Relaxed point defects in Nb2B3 (Cmcm)

Each is one defect in a periodic cell, named by the atoms that it adds and removes. Nearby atoms may have rearranged, and its site needn't be the most stable one. Unless it was free, the lattice is the bulk crystal's, which may come from another functional.

Co in place of one Nb atom (B54CoNb35, net moment 1.2 μB), relaxed in r2SCAN:
90
Lattice="0 0 9.3836 4.9624 -9.7438 0 19.8497 -19.4876 0" pbc="T T T"
B 23.16 -26.01 0.782
Co 19.85 -23.164 0.782
B 18.223 -21.76 0.782
B 18.2 -19.941 0.782
Nb 16.535 -18.158 0.782
B 14.887 -16.346 0.782
Nb 11.574 -13.702 0.782
B 9.925 -12.002 0.782
B 6.612 -10.197 0.782
B 9.925 -10.2 0.782
Nb 4.962 -8.397 0.782
Nb 8.277 -8.414 0.782
B 6.615 -6.523 0.782
Nb 3.313 -3.958 0.782
B 1.627 -2.272 0.782
B 23.146 -26.969 2.345
Nb 21.483 -25.274 2.321
B 18.224 -22.717 2.321
B 21.476 -22.717 2.321
Nb 16.555 -20.844 2.341
Nb 19.85 -20.825 2.344
B 14.887 -19.056 2.348
B 18.199 -19.041 2.346
B 14.887 -17.248 2.342
Nb 13.254 -15.53 2.321
B 9.925 -12.965 2.345
Nb 8.257 -11.1 2.341
B 6.613 -9.298 2.346
B 6.628 -7.481 2.345
Nb 4.962 -5.795 2.347
B 23.146 -26.006 3.9
Nb 19.85 -23.45 3.882
B 18.203 -21.748 3.901
B 18.201 -19.938 3.91
Nb 16.541 -18.14 3.906
B 14.887 -16.272 3.903
Nb 11.584 -13.687 3.905
B 9.925 -12.002 3.91
B 6.612 -10.194 3.91
B 9.925 -10.195 3.909
Nb 4.962 -8.396 3.91
Nb 8.271 -8.397 3.906
B 6.629 -6.518 3.9
Nb 3.303 -3.943 3.905
B 1.647 -2.26 3.901
B 23.158 -26.973 5.474
Nb 21.493 -25.282 5.474
B 18.208 -22.706 5.474
Nb 16.537 -20.829 5.474
Nb 19.85 -20.838 5.474
B 14.887 -19.045 5.474
B 18.195 -19.041 5.474
B 14.887 -17.237 5.474
Nb 13.244 -15.538 5.474
B 9.925 -12.97 5.474
Nb 8.275 -11.085 5.474
B 6.617 -9.297 5.474
B 6.616 -7.485 5.474
Nb 4.962 -5.789 5.474
B 1.642 -3.219 5.474
B 23.146 -26.006 7.048
B 18.203 -21.748 7.046
B 18.201 -19.938 7.038
Nb 16.541 -18.14 7.041
B 14.887 -16.272 7.044
Nb 11.584 -13.687 7.043
B 9.925 -12.002 7.037
B 6.612 -10.194 7.038
B 9.925 -10.195 7.039
Nb 4.962 -8.396 7.037
Nb 8.271 -8.397 7.041
B 6.629 -6.518 7.048
Nb 3.303 -3.943 7.043
B 1.647 -2.26 7.046
Nb 19.85 -23.45 7.066
B 23.146 -26.969 8.602
Nb 21.483 -25.274 8.626
B 18.224 -22.717 8.627
B 21.476 -22.717 8.627
Nb 16.555 -20.844 8.607
Nb 19.85 -20.825 8.603
B 14.887 -19.056 8.599
B 18.199 -19.041 8.602
B 14.887 -17.248 8.606
Nb 13.254 -15.53 8.626
B 9.925 -12.965 8.602
Nb 8.257 -11.1 8.607
B 6.613 -9.298 8.602
B 6.628 -7.481 8.602
Nb 4.962 -5.795 8.601

Co in place of one B atom (B53CoNb36), relaxed in r2SCAN:
90
Lattice="0 0 9.3836 4.9624 -9.7438 0 19.8497 -19.4876 0" pbc="T T T"
B 23.167 -26.011 0.783
Nb 19.853 -23.446 0.783
B 18.193 -21.739 0.783
B 18.196 -19.931 0.783
Nb 16.588 -18.103 0.783
B 14.89 -16.288 0.783
Nb 11.585 -13.713 0.783
B 9.928 -12.095 0.783
B 6.622 -10.188 0.783
Co 9.928 -10.201 0.783
Nb 4.965 -8.39 0.783
Nb 8.23 -8.359 0.783
B 6.613 -6.523 0.783
Nb 3.307 -3.969 0.783
B 1.662 -2.252 0.783
B 23.163 -26.974 2.349
B 18.202 -22.702 2.349
Nb 19.853 -20.83 2.344
B 18.195 -19.037 2.346
B 6.623 -9.293 2.346
B 6.617 -7.486 2.349
B 1.653 -3.215 2.349
Nb 21.507 -25.269 2.352
Nb 16.591 -20.849 2.38
B 14.89 -18.993 2.43
B 14.89 -17.219 2.368
Nb 13.235 -15.526 2.352
B 9.928 -12.987 2.35
Nb 8.226 -11.105 2.38
Nb 4.965 -5.79 2.354
B 23.163 -26.015 3.912
Nb 19.853 -23.44 3.918
B 18.209 -21.744 3.915
B 18.202 -19.933 3.912
Nb 16.55 -18.135 3.923
B 14.89 -16.258 3.913
Nb 11.583 -13.7 3.917
B 9.928 -11.991 3.906
B 6.616 -10.189 3.912
B 9.928 -10.184 3.929
Nb 4.965 -8.4 3.916
Nb 8.267 -8.391 3.923
B 6.617 -6.528 3.912
Nb 3.31 -3.956 3.917
B 1.647 -2.257 3.915
B 23.167 -26.972 5.475
Nb 21.506 -25.278 5.475
B 18.205 -22.699 5.475
Nb 16.564 -20.826 5.475
Nb 19.853 -20.83 5.475
B 14.89 -19.042 5.475
B 18.202 -19.038 5.475
B 14.89 -17.231 5.475
Nb 13.237 -15.535 5.475
B 9.928 -12.956 5.475
Nb 8.254 -11.083 5.475
B 6.616 -9.294 5.475
B 6.613 -7.484 5.475
Nb 4.965 -5.792 5.475
B 1.65 -3.212 5.475
B 23.163 -26.015 7.037
Nb 19.852 -23.44 7.031
B 18.209 -21.745 7.035
B 18.202 -19.933 7.037
Nb 16.55 -18.135 7.026
B 14.89 -16.258 7.037
Nb 11.583 -13.7 7.032
B 9.928 -11.991 7.043
B 6.616 -10.189 7.037
B 9.928 -10.184 7.021
Nb 4.965 -8.4 7.034
Nb 8.267 -8.391 7.026
B 6.617 -6.528 7.037
Nb 3.31 -3.956 7.032
B 1.647 -2.257 7.035
B 14.89 -18.993 8.519
B 23.163 -26.974 8.601
Nb 21.507 -25.269 8.597
B 18.202 -22.702 8.601
Nb 16.591 -20.849 8.569
Nb 19.852 -20.83 8.605
B 18.195 -19.037 8.604
B 14.89 -17.219 8.581
Nb 13.235 -15.526 8.597
B 9.928 -12.987 8.599
Nb 8.226 -11.105 8.569
B 6.623 -9.293 8.604
B 6.617 -7.486 8.601
Nb 4.965 -5.79 8.596
B 1.653 -3.215 8.601
